Relaxed surfaces of Y3ScO6 (Ia-3)

Miller indices refer to the conventional cell with roughly a = 10.5 Å. A slab's termination, or an adsorbate's site, needn't be the most stable one. Unless it was free, the lattice is the bulk crystal's, which may come from another functional.

A (111) slab with F added as an adsorbate (1 F, 72 O, 12 Sc and 36 Y atoms, net moment 1 μB), relaxed in r2SCAN with the first 74 atoms held:
121
Lattice="14.7379 0 0 7.3689 12.7634 0 0 0 23.3772" pbc="T T F"
O 5.695 3.301 6.489
O 9.032 3.281 6.489
O 7.38 6.181 6.489
O 7.559 0.049 6.764
O 3.632 6.192 6.764
O 10.915 6.522 6.764
O 14.956 6.33 6.912
O 12.742 9.41 6.912
O 16.516 9.787 6.912
O 16.593 3.555 7
O 9.52 9.379 7
O 18.1 12.593 7
Sc 7.369 4.254 7.244
Y 12.907 7.191 7.236
Y 16.794 7.582 7.236
Y 14.512 10.753 7.236
Y 5.845 1.301 7.346
Y 10.689 4.411 7.346
Y 5.574 7.051 7.346
Y 9.184 1.335 7.533
Y 3.933 4.142 7.533
Y 8.99 7.286 7.533
Sc 14.839 4.36 7.584
Sc 11.095 10.496 7.584
Sc 18.28 10.671 7.584
Y 12.54 0.845 7.72
Y 1.83 1.481 7.72
Y 7.736 10.438 7.72
O 14.39 2.107 7.825
O 20.455 11.409 7.825
O 9.368 12.011 7.825
O 12.838 4.953 8.045
O 18.767 8.642 8.045
O 12.608 11.932 8.045
O 3.925 1.913 8.329
O 11.118 2.443 8.329
O 7.063 8.407 8.329
O 7.329 2.334 8.531
O 5.726 5.249 8.531
O 9.052 5.18 8.531
O 16.362 7.504 9.402
O 13.056 7.605 9.402
O 14.796 10.418 9.402
O 15.065 4.348 9.608
O 10.971 10.306 9.608
O 18.178 10.872 9.608
O 9.451 0.834 9.861
O 12.7 0.797 9.89
O 1.709 1.366 9.89
O 3.365 4.162 9.861
O 9.29 7.768 9.861
O 7.698 10.6 9.89
Y 14.395 2.253 10.228
Y 13.144 5.441 10.213
Y 18.192 8.662 10.213
Y 20.327 11.34 10.228
Y 12.878 11.423 10.213
Y 9.492 11.933 10.228
Sc 3.684 2.127 10.439
Sc 11.053 2.127 10.439
Sc 7.369 8.509 10.439
Sc 14.738 8.509 10.439
Y 7.712 2.001 10.649
Y 5.246 5.084 10.649
Y 9.149 5.678 10.649
Y 16.598 5.595 10.664
Y 11.284 8.355 10.664
Y 16.332 11.577 10.664
O 4.004 0.093 11.017
O 5.66 2.888 10.988
O 12.656 3.421 11.017
O 9.407 3.458 10.988
O 7.04 6.417 10.988
O 5.448 9.25 11.017
O 11.3 6.148 11.27
O 18.496 6.726 11.276
O 14.414 12.672 11.257
O 14.67 6.606 11.472
O 16.414 9.417 11.475
O 13.108 9.517 11.476
O 8.98 11.768 12.336
O 20.405 11.855 12.348
O 14.889 1.911 12.433
O 3.353 2.286 12.446
O 11.001 1.821 12.548
O 7.665 8.618 12.548
O 16.857 5.134 12.81
O 10.696 8.386 12.832
O 16.631 12.078 12.826
O 5.38 5.064 12.977
O 7.693 2.158 13.1
O 9.039 5.614 13.056
Y 3.459 0.1 13.247
Y 9.56 3.403 13.161
Y 7.007 6.571 13.155
Y 5.383 2.833 13.268
Sc 11.188 6.348 13.292
Sc 18.403 6.514 13.306
Y 5.72 9.708 13.34
Sc 14.625 12.713 13.28
Y 12.972 2.938 13.373
Y 9.148 9.966 13.525
Y 18.733 12.618 13.535
Sc 21.974 12.71 13.541
Y 14.955 6.306 13.64
Y 12.674 9.455 13.641
Y 16.544 9.832 13.64
Y 16.479 3.152 13.711
O 5.472 0.684 13.807
O 11.399 4.422 13.87
O 5.228 7.643 13.896
O 12.951 7.254 13.967
O 16.73 7.624 13.966
O 14.507 10.707 13.961
O 14.593 4.236 14.135
O 18.546 10.501 14.096
O 11.081 10.848 14.091
O 1.582 0.95 14.35
O 13.048 0.964 14.381
O 7.327 10.846 14.375
F 3.714 3.387 14.817

A (111) slab with F added as an adsorbate (1 F, 72 O, 12 Sc and 36 Y atoms, net moment 1 μB), relaxed in r2SCAN with the first 74 atoms held:
121
Lattice="14.7379 0 0 7.3689 12.7634 0 0 0 23.3772" pbc="T T F"
O 5.695 3.301 6.489
O 9.032 3.281 6.489
O 7.38 6.181 6.489
O 7.559 0.049 6.764
O 3.632 6.192 6.764
O 10.915 6.522 6.764
O 14.956 6.33 6.912
O 12.742 9.41 6.912
O 16.516 9.787 6.912
O 16.593 3.555 7
O 9.52 9.379 7
O 18.1 12.593 7
Sc 7.369 4.254 7.244
Y 12.907 7.191 7.236
Y 16.794 7.582 7.236
Y 14.512 10.753 7.236
Y 5.845 1.301 7.346
Y 10.689 4.411 7.346
Y 5.574 7.051 7.346
Y 9.184 1.335 7.533
Y 3.933 4.142 7.533
Y 8.99 7.286 7.533
Sc 14.839 4.36 7.584
Sc 11.095 10.496 7.584
Sc 18.28 10.671 7.584
Y 12.54 0.845 7.72
Y 1.83 1.481 7.72
Y 7.736 10.438 7.72
O 14.39 2.107 7.825
O 20.455 11.409 7.825
O 9.368 12.011 7.825
O 12.838 4.953 8.045
O 18.767 8.642 8.045
O 12.608 11.932 8.045
O 3.925 1.913 8.329
O 11.118 2.443 8.329
O 7.063 8.407 8.329
O 7.329 2.334 8.531
O 5.726 5.249 8.531
O 9.052 5.18 8.531
O 16.362 7.504 9.402
O 13.056 7.605 9.402
O 14.796 10.418 9.402
O 15.065 4.348 9.608
O 10.971 10.306 9.608
O 18.178 10.872 9.608
O 9.451 0.834 9.861
O 12.7 0.797 9.89
O 1.709 1.366 9.89
O 3.365 4.162 9.861
O 9.29 7.768 9.861
O 7.698 10.6 9.89
Y 14.395 2.253 10.228
Y 13.144 5.441 10.213
Y 18.192 8.662 10.213
Y 20.327 11.34 10.228
Y 12.878 11.423 10.213
Y 9.492 11.933 10.228
Sc 3.684 2.127 10.439
Sc 11.053 2.127 10.439
Sc 7.369 8.509 10.439
Sc 14.738 8.509 10.439
Y 7.712 2.001 10.649
Y 5.246 5.084 10.649
Y 9.149 5.678 10.649
Y 16.598 5.595 10.664
Y 11.284 8.355 10.664
Y 16.332 11.577 10.664
O 4.004 0.093 11.017
O 5.66 2.888 10.988
O 12.656 3.421 11.017
O 9.407 3.458 10.988
O 7.04 6.417 10.988
O 5.448 9.25 11.017
O 11.272 6.128 11.227
O 18.532 6.698 11.227
O 14.41 12.7 11.227
O 14.703 6.614 11.484
O 16.396 9.425 11.483
O 13.116 9.486 11.483
O 14.778 1.928 12.355
O 9.018 11.765 12.354
O 20.416 11.834 12.355
O 10.994 1.789 12.544
O 3.422 2.347 12.544
O 7.689 8.626 12.544
O 16.908 5.054 12.837
O 10.666 8.36 12.835
O 16.645 12.112 12.837
O 7.691 2.177 13.042
O 5.409 5.015 13.042
O 9.008 5.572 13.042
Y 5.521 2.801 13.156
Y 9.552 3.381 13.156
Y 7.035 6.582 13.156
Y 3.455 0.107 13.342
Y 12.917 2.937 13.341
Sc 11.128 6.292 13.258
Sc 18.468 6.49 13.258
Y 5.737 9.718 13.341
Sc 14.622 12.745 13.257
Y 16.254 2.973 13.543
Y 9.187 9.963 13.541
Y 18.774 12.589 13.544
Sc 7.37 12.761 13.617
Y 14.963 6.393 13.682
Y 12.789 9.367 13.679
Y 16.455 9.763 13.679
O 12.836 7.078 13.806
O 16.926 7.572 13.802
O 14.452 10.87 13.8
O 5.483 0.759 13.899
O 11.34 4.369 13.898
O 5.285 7.636 13.9
O 14.55 4.265 14.085
O 18.505 10.466 14.084
O 11.157 10.794 14.085
O 1.675 0.954 14.385
O 13.074 0.973 14.384
O 7.358 10.836 14.384
F 14.738 8.509 14.724

A (111) slab with OH added as an adsorbate (1 H, 73 O, 12 Sc and 36 Y atoms, net moment 0.9 μB), relaxed in r2SCAN with the first 62 atoms held:
122
Lattice="14.7379 0 0 7.3689 12.7634 0 0 0 23.3772" pbc="T T F"
O 5.695 3.301 6.488
O 9.032 3.281 6.488
O 7.38 6.181 6.488
O 7.559 0.049 6.764
O 3.632 6.192 6.764
O 10.915 6.522 6.764
O 14.956 6.33 6.912
O 12.742 9.41 6.912
O 16.516 9.787 6.912
O 16.593 3.555 7
O 9.52 9.379 7
O 18.1 12.593 7
Sc 7.369 4.254 7.244
Y 12.907 7.191 7.236
Y 16.794 7.582 7.236
Y 14.512 10.753 7.236
Y 5.845 1.301 7.346
Y 10.689 4.411 7.346
Y 5.574 7.051 7.346
Y 9.184 1.335 7.533
Y 3.933 4.142 7.533
Y 8.99 7.286 7.533
Sc 14.839 4.36 7.584
Sc 11.095 10.496 7.584
Sc 18.28 10.671 7.584
Y 12.54 0.845 7.72
Y 1.83 1.481 7.72
Y 7.736 10.438 7.72
O 14.39 2.107 7.825
O 20.455 11.409 7.825
O 9.368 12.011 7.825
O 12.838 4.953 8.045
O 18.767 8.642 8.045
O 12.608 11.932 8.045
O 3.925 1.913 8.329
O 11.118 2.443 8.329
O 7.063 8.407 8.329
O 7.329 2.334 8.531
O 5.726 5.249 8.531
O 9.052 5.18 8.531
O 16.362 7.504 9.402
O 13.056 7.605 9.402
O 14.796 10.418 9.402
O 15.065 4.348 9.608
O 10.971 10.306 9.608
O 18.178 10.872 9.608
O 9.451 0.834 9.861
O 12.7 0.797 9.89
O 1.709 1.366 9.89
O 3.365 4.162 9.861
O 9.29 7.768 9.861
O 7.698 10.6 9.89
Y 14.395 2.253 10.228
Y 13.144 5.441 10.213
Y 18.192 8.662 10.213
Y 20.327 11.34 10.228
Y 12.878 11.423 10.213
Y 9.492 11.933 10.228
Sc 3.684 2.127 10.439
Sc 11.053 2.127 10.439
Sc 7.369 8.509 10.439
Sc 14.738 8.509 10.439
Y 7.712 1.996 10.658
Y 5.242 5.087 10.658
Y 16.593 5.6 10.652
Y 9.153 5.68 10.658
Y 11.291 8.356 10.652
Y 16.329 11.57 10.652
O 3.999 0.099 11.018
O 5.687 2.911 11.037
O 12.652 3.414 11.019
O 9.375 3.469 11.036
O 7.046 6.384 11.037
O 5.455 9.25 11.019
O 11.329 6.162 11.245
O 18.475 6.73 11.245
O 14.41 12.635 11.246
O 14.675 6.605 11.469
O 16.418 9.407 11.47
O 13.121 9.515 11.469
O 14.769 1.914 12.348
O 9.011 11.778 12.348
O 20.433 11.833 12.348
O 10.959 1.814 12.576
O 3.46 2.366 12.575
O 7.688 8.583 12.576
O 16.832 5.089 12.822
O 10.729 8.406 12.822
O 16.653 12.033 12.823
O 7.763 1.969 12.953
O 5.193 5.057 12.953
O 9.153 5.737 12.953
Y 3.465 0.155 13.33
Y 5.677 2.853 13.255
Y 12.872 2.924 13.331
Y 9.43 3.489 13.255
Sc 11.172 6.344 13.259
Y 7.001 6.422 13.255
Sc 18.396 6.502 13.259
Y 5.77 9.685 13.33
Sc 14.647 12.681 13.26
Y 16.26 2.966 13.521
Y 9.177 9.962 13.522
Y 18.778 12.599 13.521
Sc 0.001 0 13.603
Y 14.947 6.277 13.636
Y 12.701 9.444 13.636
Y 16.566 9.805 13.636
O 5.527 0.736 13.887
O 11.338 4.418 13.887
O 5.243 7.61 13.887
O 12.963 7.252 13.968
O 16.715 7.6 13.968
O 14.537 10.676 13.968
O 14.521 4.206 14.094
O 18.573 10.473 14.094
O 11.12 10.848 14.094
O 1.668 0.963 14.38
O 13.07 0.963 14.38
O 7.369 10.837 14.38
O 7.37 4.256 14.478
H 7.369 4.256 15.438

A (111) slab with OH added as an adsorbate (1 H, 73 O, 12 Sc and 36 Y atoms, net moment 1 μB), relaxed in r2SCAN with the first 62 atoms held:
122
Lattice="14.7379 0 0 7.3689 12.7634 0 0 0 23.3772" pbc="T T F"
O 5.695 3.301 6.488
O 9.032 3.281 6.488
O 7.38 6.181 6.488
O 7.559 0.049 6.764
O 3.632 6.192 6.764
O 10.915 6.522 6.764
O 14.956 6.33 6.912
O 12.742 9.41 6.912
O 16.516 9.787 6.912
O 16.593 3.555 7
O 9.52 9.379 7
O 18.1 12.593 7
Sc 7.369 4.254 7.244
Y 12.907 7.191 7.236
Y 16.794 7.582 7.236
Y 14.512 10.753 7.236
Y 5.845 1.301 7.346
Y 10.689 4.411 7.346
Y 5.574 7.051 7.346
Y 9.184 1.335 7.533
Y 3.933 4.142 7.533
Y 8.99 7.286 7.533
Sc 14.839 4.36 7.584
Sc 11.095 10.496 7.584
Sc 18.28 10.671 7.584
Y 12.54 0.845 7.72
Y 1.83 1.481 7.72
Y 7.736 10.438 7.72
O 14.39 2.107 7.825
O 20.455 11.409 7.825
O 9.368 12.011 7.825
O 12.838 4.953 8.045
O 18.767 8.642 8.045
O 12.608 11.932 8.045
O 3.925 1.913 8.329
O 11.118 2.443 8.329
O 7.063 8.407 8.329
O 7.329 2.334 8.531
O 5.726 5.249 8.531
O 9.052 5.18 8.531
O 16.362 7.504 9.402
O 13.056 7.605 9.402
O 14.796 10.418 9.402
O 15.065 4.348 9.608
O 10.971 10.306 9.608
O 18.178 10.872 9.608
O 9.451 0.834 9.861
O 12.7 0.797 9.89
O 1.709 1.366 9.89
O 3.365 4.162 9.861
O 9.29 7.768 9.861
O 7.698 10.6 9.89
Y 14.395 2.253 10.228
Y 13.144 5.441 10.213
Y 18.192 8.662 10.213
Y 20.327 11.34 10.228
Y 12.878 11.423 10.213
Y 9.492 11.933 10.228
Sc 3.684 2.127 10.439
Sc 11.053 2.127 10.439
Sc 7.369 8.509 10.439
Sc 14.738 8.509 10.439
Y 16.604 5.601 10.644
Y 9.149 5.676 10.647
Y 7.663 2.023 10.68
Y 5.252 5.075 10.657
Y 11.284 8.356 10.663
Y 16.323 11.587 10.655
O 3.996 0.056 11.023
O 5.624 2.889 11.04
O 9.398 3.455 10.998
O 7.055 6.43 10.976
O 5.442 9.263 11.027
O 12.702 3.408 11.059
O 11.3 6.142 11.269
O 18.506 6.722 11.272
O 14.404 12.683 11.258
O 14.669 6.609 11.463
O 16.412 9.417 11.47
O 13.107 9.517 11.477
O 8.975 11.764 12.339
O 14.88 1.889 12.439
O 20.395 11.852 12.35
O 10.997 1.822 12.547
O 3.351 2.289 12.456
O 7.659 8.62 12.547
O 16.85 5.134 12.79
O 10.694 8.384 12.831
O 16.62 12.075 12.823
O 5.392 5.065 12.974
O 7.683 2.164 13.112
O 9.038 5.616 13.058
Y 9.558 3.403 13.167
Y 7.008 6.576 13.15
Y 3.444 0.102 13.256
Y 5.371 2.829 13.309
Sc 11.187 6.346 13.292
Sc 18.401 6.503 13.304
Y 5.71 9.705 13.344
Sc 14.617 12.702 13.284
Y 12.97 2.933 13.382
Y 9.143 9.963 13.525
Y 18.723 12.615 13.53
Y 14.956 6.303 13.628
Y 12.667 9.454 13.64
Y 16.54 9.829 13.634
Sc 21.961 12.702 13.552
Y 16.469 3.151 13.709
O 5.468 0.672 13.818
O 11.395 4.42 13.878
O 5.224 7.637 13.9
O 12.95 7.254 13.964
O 16.732 7.618 13.964
O 14.502 10.704 13.965
O 14.589 4.237 14.14
O 18.536 10.5 14.101
O 11.072 10.846 14.103
O 1.558 0.954 14.345
O 13.035 0.954 14.391
O 7.319 10.838 14.383
O 3.698 3.376 14.92
H 3.807 3.356 15.872

A (111) slab with OH added as an adsorbate (1 H, 73 O, 12 Sc and 36 Y atoms, net moment 1 μB), relaxed in r2SCAN with the first 62 atoms held:
122
Lattice="14.7379 0 0 7.3689 12.7634 0 0 0 23.3772" pbc="T T F"
O 5.695 3.301 6.488
O 9.032 3.281 6.488
O 7.38 6.181 6.488
O 7.559 0.049 6.764
O 3.632 6.192 6.764
O 10.915 6.522 6.764
O 14.956 6.33 6.912
O 12.742 9.41 6.912
O 16.516 9.787 6.912
O 16.593 3.555 7
O 9.52 9.379 7
O 18.1 12.593 7
Sc 7.369 4.254 7.244
Y 12.907 7.191 7.236
Y 16.794 7.582 7.236
Y 14.512 10.753 7.236
Y 5.845 1.301 7.346
Y 10.689 4.411 7.346
Y 5.574 7.051 7.346
Y 9.184 1.335 7.533
Y 3.933 4.142 7.533
Y 8.99 7.286 7.533
Sc 14.839 4.36 7.584
Sc 11.095 10.496 7.584
Sc 18.28 10.671 7.584
Y 12.54 0.845 7.72
Y 1.83 1.481 7.72
Y 7.736 10.438 7.72
O 14.39 2.107 7.825
O 20.455 11.409 7.825
O 9.368 12.011 7.825
O 12.838 4.953 8.045
O 18.767 8.642 8.045
O 12.608 11.932 8.045
O 3.925 1.913 8.329
O 11.118 2.443 8.329
O 7.063 8.407 8.329
O 7.329 2.334 8.531
O 5.726 5.249 8.531
O 9.052 5.18 8.531
O 16.362 7.504 9.402
O 13.056 7.605 9.402
O 14.796 10.418 9.402
O 15.065 4.348 9.608
O 10.971 10.306 9.608
O 18.178 10.872 9.608
O 9.451 0.834 9.861
O 12.7 0.797 9.89
O 1.709 1.366 9.89
O 3.365 4.162 9.861
O 9.29 7.768 9.861
O 7.698 10.6 9.89
Y 14.395 2.253 10.228
Y 13.144 5.441 10.213
Y 18.192 8.662 10.213
Y 20.327 11.34 10.228
Y 12.878 11.423 10.213
Y 9.492 11.933 10.228
Sc 3.684 2.127 10.439
Sc 11.053 2.127 10.439
Sc 7.369 8.509 10.439
Sc 14.738 8.509 10.439
Y 7.71 2.017 10.627
Y 5.261 5.079 10.626
Y 9.14 5.67 10.629
Y 16.599 5.603 10.676
Y 11.29 8.351 10.676
Y 16.323 11.574 10.675
O 4.001 0.092 11.028
O 5.647 2.883 10.981
O 9.42 3.45 10.981
O 12.658 3.419 11.028
O 7.043 6.431 10.98
O 5.447 9.253 11.027
O 11.265 6.122 11.22
O 18.545 6.692 11.217
O 14.407 12.714 11.216
O 14.704 6.614 11.486
O 16.395 9.427 11.482
O 13.115 9.485 11.482
O 14.778 1.927 12.357
O 9.018 11.767 12.356
O 20.414 11.835 12.357
O 10.995 1.79 12.547
O 3.421 2.347 12.547
O 7.687 8.628 12.546
O 16.917 5.054 12.844
O 10.663 8.356 12.841
O 16.64 12.118 12.845
O 7.687 2.181 13.031
O 5.414 5.017 13.031
O 9.006 5.568 13.033
Y 5.516 2.803 13.15
Y 7.04 6.588 13.149
Y 9.554 3.378 13.151
Sc 11.117 6.288 13.25
Sc 3.745 6.483 13.244
Sc 14.617 12.76 13.244
Y 3.454 0.105 13.347
Y 12.918 2.938 13.345
Y 5.735 9.721 13.345
Y 16.254 2.97 13.545
Y 9.185 9.965 13.542
Y 18.774 12.591 13.546
Sc -0.001 0 13.619
Y 14.957 6.388 13.692
O 16.916 7.571 13.749
Y 12.78 9.369 13.684
Y 16.461 9.769 13.686
O 14.45 10.863 13.747
O 12.838 7.081 13.775
O 5.485 0.764 13.906
O 11.336 4.371 13.905
O 5.284 7.632 13.905
O 14.553 4.262 14.099
O 18.505 10.468 14.098
O 11.154 10.795 14.099
O 1.675 0.954 14.39
O 13.073 0.975 14.389
O 7.356 10.838 14.387
O 14.753 8.521 14.924
H 14.734 8.518 15.883

A (111) slab (72 O, 12 Sc and 36 Y atoms), relaxed in HSE06+D4 with the first 62 atoms held:
120
Lattice="14.7379 0 0 7.3689 12.7634 0 0 0 23.3772" pbc="T T F"
O 5.695 3.301 6.488
O 9.032 3.281 6.488
O 7.38 6.181 6.488
O 7.559 0.049 6.764
O 3.632 6.192 6.764
O 10.915 6.522 6.764
O 14.956 6.33 6.912
O 12.742 9.41 6.912
O 16.516 9.787 6.912
O 16.593 3.555 7
O 9.52 9.379 7
O 18.1 12.593 7
Sc 7.369 4.254 7.244
Y 12.907 7.191 7.236
Y 16.794 7.582 7.236
Y 14.512 10.753 7.236
Y 5.845 1.301 7.346
Y 10.689 4.411 7.346
Y 5.574 7.051 7.346
Y 9.184 1.335 7.533
Y 3.933 4.142 7.533
Y 8.99 7.286 7.533
Sc 14.839 4.36 7.584
Sc 11.095 10.496 7.584
Sc 18.28 10.671 7.584
Y 12.54 0.845 7.72
Y 1.83 1.481 7.72
Y 7.736 10.438 7.72
O 14.39 2.107 7.825
O 20.455 11.409 7.825
O 9.368 12.011 7.825
O 12.838 4.953 8.045
O 18.767 8.642 8.045
O 12.608 11.932 8.045
O 3.925 1.913 8.329
O 11.118 2.443 8.329
O 7.063 8.407 8.329
O 7.329 2.334 8.531
O 5.726 5.249 8.531
O 9.052 5.18 8.531
O 16.362 7.504 9.402
O 13.056 7.605 9.402
O 14.796 10.418 9.402
O 15.065 4.348 9.608
O 10.971 10.306 9.608
O 18.178 10.872 9.608
O 9.451 0.834 9.861
O 12.7 0.797 9.89
O 1.709 1.366 9.89
O 3.365 4.162 9.861
O 9.29 7.768 9.861
O 7.698 10.6 9.89
Y 14.395 2.253 10.228
Y 13.144 5.441 10.213
Y 18.192 8.662 10.213
Y 20.327 11.34 10.228
Y 12.878 11.423 10.213
Y 9.492 11.933 10.228
Sc 3.684 2.127 10.439
Sc 11.053 2.127 10.439
Sc 7.369 8.509 10.439
Sc 14.738 8.509 10.439
Y 7.714 2.002 10.63
Y 5.245 5.082 10.63
Y 16.599 5.595 10.639
Y 9.147 5.68 10.63
Y 11.284 8.354 10.639
Y 16.33 11.578 10.639
O 4.001 0.091 11.001
O 5.662 2.89 10.969
O 12.658 3.419 11.001
O 9.404 3.459 10.969
O 7.04 6.415 10.969
O 5.448 9.253 11.001
O 11.293 6.15 11.235
O 18.504 6.705 11.235
O 14.417 12.672 11.235
O 14.686 6.595 11.448
O 16.421 9.422 11.448
O 13.106 9.511 11.448
O 14.77 1.922 12.325
O 9.017 11.775 12.325
O 20.426 11.831 12.325
O 10.984 1.817 12.534
O 3.451 2.343 12.534
O 7.672 8.604 12.534
O 16.87 5.087 12.799
O 10.708 8.373 12.799
O 16.635 12.067 12.799
O 7.719 2.153 13.019
O 5.374 5.002 13.019
O 9.014 5.609 13.019
Y 5.543 2.77 13.123
Y 9.567 3.415 13.123
Y 6.997 6.578 13.123
Sc 11.197 6.348 13.25
Sc 18.38 6.523 13.25
Sc 14.637 12.656 13.25
Y 3.434 0.117 13.312
Y 12.92 2.916 13.312
Y 5.753 9.731 13.312
Y 16.26 2.953 13.483
Y 9.165 9.968 13.483
Y 18.788 12.605 13.483
Sc 0 0 13.593
Y 14.968 6.262 13.596
Y 12.676 9.433 13.596
Y 16.569 9.832 13.596
O 5.516 0.699 13.824
O 11.375 4.427 13.824
O 5.216 7.637 13.824
O 12.966 7.232 13.904
O 16.73 7.613 13.904
O 14.518 10.682 13.904
O 14.549 4.206 14.047
O 18.558 10.497 14.047
O 11.106 10.824 14.047
O 1.672 0.962 14.337
O 13.069 0.967 14.337
O 7.366 10.835 14.337

A (111) slab with OH added as an adsorbate (1 H, 73 O, 12 Sc and 36 Y atoms, net moment 1 μB), relaxed in HSE06+D4 with the first 62 atoms held:
122
Lattice="14.7379 0 0 7.3689 12.7634 0 0 0 23.3772" pbc="T T F"
O 5.695 3.301 6.488
O 9.032 3.281 6.488
O 7.38 6.181 6.488
O 7.559 0.049 6.764
O 3.632 6.192 6.764
O 10.915 6.522 6.764
O 14.956 6.33 6.912
O 12.742 9.41 6.912
O 16.516 9.787 6.912
O 16.593 3.555 7
O 9.52 9.379 7
O 18.1 12.593 7
Sc 7.369 4.254 7.244
Y 12.907 7.191 7.236
Y 16.794 7.582 7.236
Y 14.512 10.753 7.236
Y 5.845 1.301 7.346
Y 10.689 4.411 7.346
Y 5.574 7.051 7.346
Y 9.184 1.335 7.533
Y 3.933 4.142 7.533
Y 8.99 7.286 7.533
Sc 14.839 4.36 7.584
Sc 11.095 10.496 7.584
Sc 18.28 10.671 7.584
Y 12.54 0.845 7.72
Y 1.83 1.481 7.72
Y 7.736 10.438 7.72
O 14.39 2.107 7.825
O 20.455 11.409 7.825
O 9.368 12.011 7.825
O 12.838 4.953 8.045
O 18.767 8.642 8.045
O 12.608 11.932 8.045
O 3.925 1.913 8.329
O 11.118 2.443 8.329
O 7.063 8.407 8.329
O 7.329 2.334 8.531
O 5.726 5.249 8.531
O 9.052 5.18 8.531
O 16.362 7.504 9.402
O 13.056 7.605 9.402
O 14.796 10.418 9.402
O 15.065 4.348 9.608
O 10.971 10.306 9.608
O 18.178 10.872 9.608
O 9.451 0.834 9.861
O 12.7 0.797 9.89
O 1.709 1.366 9.89
O 3.365 4.162 9.861
O 9.29 7.768 9.861
O 7.698 10.6 9.89
Y 14.395 2.253 10.228
Y 13.144 5.441 10.213
Y 18.192 8.662 10.213
Y 20.327 11.34 10.228
Y 12.878 11.423 10.213
Y 9.492 11.933 10.228
Sc 3.684 2.127 10.439
Sc 11.053 2.127 10.439
Sc 7.369 8.509 10.439
Sc 14.738 8.509 10.439
Y 7.721 2.011 10.638
Y 5.246 5.081 10.629
Y 16.6 5.596 10.634
Y 11.28 8.34 10.626
Y 16.32 11.578 10.612
Y 9.151 5.628 10.661
O 3.991 0.079 11.013
O 5.642 2.893 10.957
O 9.426 3.425 11.024
O 12.695 3.435 11.008
O 7.046 6.411 10.977
O 5.437 9.296 11.036
O 11.285 6.134 11.225
O 18.506 6.71 11.234
O 14.403 12.669 11.236
O 16.416 9.405 11.436
O 13.11 9.502 11.444
O 14.685 6.591 11.451
O 14.778 1.886 12.321
O 9.015 11.743 12.325
O 11.09 1.77 12.437
O 20.409 11.945 12.415
O 3.446 2.325 12.525
O 7.661 8.608 12.523
O 16.869 5.071 12.796
O 10.709 8.352 12.789
O 16.599 12.026 12.75
O 7.657 2.138 12.94
O 5.361 5.014 13.024
Y 5.544 2.778 13.112
O 9.017 5.574 13.077
Y 7.005 6.576 13.128
Y 12.92 2.952 13.22
Sc 11.165 6.311 13.239
Sc 18.385 6.519 13.246
Y 3.477 0.097 13.312
Y 9.601 3.238 13.271
Y 5.716 9.77 13.338
Sc 14.642 12.681 13.255
Y 16.269 2.934 13.471
Y 9.192 9.907 13.478
Sc 7.499 12.656 13.496
Y 14.96 6.245 13.593
Y 12.69 9.408 13.587
Y 16.537 9.805 13.581
Y 18.509 12.673 13.637
O 5.514 0.704 13.843
O 11.415 4.406 13.766
O 5.208 7.658 13.816
O 12.96 7.208 13.904
O 16.717 7.594 13.903
O 14.51 10.676 13.905
O 14.547 4.171 14.037
O 11.115 10.801 14.034
O 18.508 10.514 14.07
O 1.688 0.928 14.323
O 13.127 0.874 14.34
O 7.406 10.806 14.334
O 9.98 1.501 14.864
H 9.901 1.566 15.814
